Relaxed surfaces of HfIn (Cmcm)

Miller indices refer to the conventional cell with roughly a = 3.3 Å, b = 11.9 Å, c = 4.5 Å. A slab's termination, or an adsorbate's site, needn't be the most stable one. Unless it was free, the lattice is the bulk crystal's, which may come from another functional.

A (010) slab (4 Hf and 4 In atoms), relaxed in r2SCAN:
8
Lattice="3.2967 0 0 0 4.4716 0 0 0 25.1494" pbc="T T F"
In 0 1.118 7.439
Hf 1.648 3.354 8.719
Hf 0 1.118 10.474
In 1.648 3.354 11.707
In 1.648 1.118 13.443
Hf 0 3.354 14.675
Hf 1.648 1.118 16.431
In 0 3.354 17.71

A (010) slab with F added as an adsorbate (1 F, 16 Hf and 16 In atoms), relaxed in r2SCAN with the first 16 atoms held:
33
Lattice="6.5934 4.4716 0 -6.5934 4.4716 0 0 0 25.1494" pbc="T T F"
In 0 1.118 6.189
In -3.297 5.589 6.189
In 0 5.589 6.189
In 3.297 5.589 6.189
Hf -4.945 3.354 7.469
Hf -1.648 3.354 7.469
Hf 1.648 3.354 7.469
Hf 4.945 3.354 7.469
Hf 0 1.118 9.224
Hf -3.297 5.589 9.224
Hf 0 5.589 9.224
Hf 3.297 5.589 9.224
In -4.945 3.354 10.457
In -1.648 3.354 10.457
In 1.648 3.354 10.457
In 4.945 3.354 10.457
In 1.648 5.583 12.148
In -1.578 1.114 12.156
In -1.719 5.585 12.156
In -4.945 5.587 12.317
Hf -3.278 3.283 13.417
Hf -0.018 7.755 13.417
Hf -0.008 3.407 13.464
Hf 3.305 3.407 13.464
Hf -1.662 1.201 15.106
Hf 1.648 5.578 15.129
Hf -1.634 5.672 15.106
Hf 1.648 1.385 15.416
In -3.417 3.39 16.43
In 0.12 7.862 16.43
In -0.375 3.51 16.517
In 3.672 3.51 16.517
F 1.648 2.262 17.243

A (010) slab with F added as an adsorbate (1 F, 16 Hf and 16 In atoms), relaxed in r2SCAN with the first 16 atoms held:
33
Lattice="6.5934 4.4716 0 -6.5934 4.4716 0 0 0 25.1494" pbc="T T F"
In 0 1.118 6.189
In -3.297 5.589 6.189
In 0 5.589 6.189
In 3.297 5.589 6.189
Hf -4.945 3.354 7.469
Hf -1.648 3.354 7.469
Hf 1.648 3.354 7.469
Hf 4.945 3.354 7.469
Hf 0 1.118 9.224
Hf -3.297 5.589 9.224
Hf 0 5.589 9.224
Hf 3.297 5.589 9.224
In -4.945 3.354 10.457
In -1.648 3.354 10.457
In 1.648 3.354 10.457
In 4.945 3.354 10.457
In -1.645 1.118 12.205
In 1.645 1.118 12.205
In -1.626 5.589 12.179
In 1.626 5.589 12.179
Hf -3.297 3.354 13.372
Hf 3.297 3.354 13.372
Hf 0 3.335 13.452
Hf 0 7.843 13.452
Hf -1.599 1.118 15.205
Hf 1.599 1.118 15.205
Hf -1.784 5.589 15.151
Hf 1.784 5.589 15.151
In -3.297 3.354 16.465
In 3.297 3.354 16.465
In 0 3.722 16.499
In 0 7.457 16.499
F 0 1.118 16.738

A (010) slab (16 Hf and 16 In atoms), relaxed in r2SCAN with the first 16 atoms held:
32
Lattice="6.5934 4.4716 0 -6.5934 4.4716 0 0 0 25.1494" pbc="T T F"
In 0 1.118 6.189
In -3.297 5.589 6.189
In 0 5.589 6.189
In 3.297 5.589 6.189
Hf -4.945 3.354 7.469
Hf -1.648 3.354 7.469
Hf 1.648 3.354 7.469
Hf 4.945 3.354 7.469
Hf 0 1.118 9.224
Hf -3.297 5.589 9.224
Hf 0 5.589 9.224
Hf 3.297 5.589 9.224
In -4.945 3.354 10.457
In -1.648 3.354 10.457
In 1.648 3.354 10.457
In 4.945 3.354 10.457
In -1.646 1.118 12.188
In 1.648 1.118 12.19
In -1.65 5.59 12.188
In 1.648 5.589 12.19
Hf -3.294 3.352 13.415
Hf -0.001 3.355 13.424
Hf 3.298 3.355 13.424
Hf -0.003 7.824 13.415
Hf -1.65 1.139 15.179
Hf 1.648 1.137 15.179
Hf -1.647 5.61 15.179
Hf 1.648 5.617 15.179
In -3.291 3.379 16.456
In 0.008 3.375 16.462
In 3.288 3.375 16.462
In -0.006 7.851 16.456
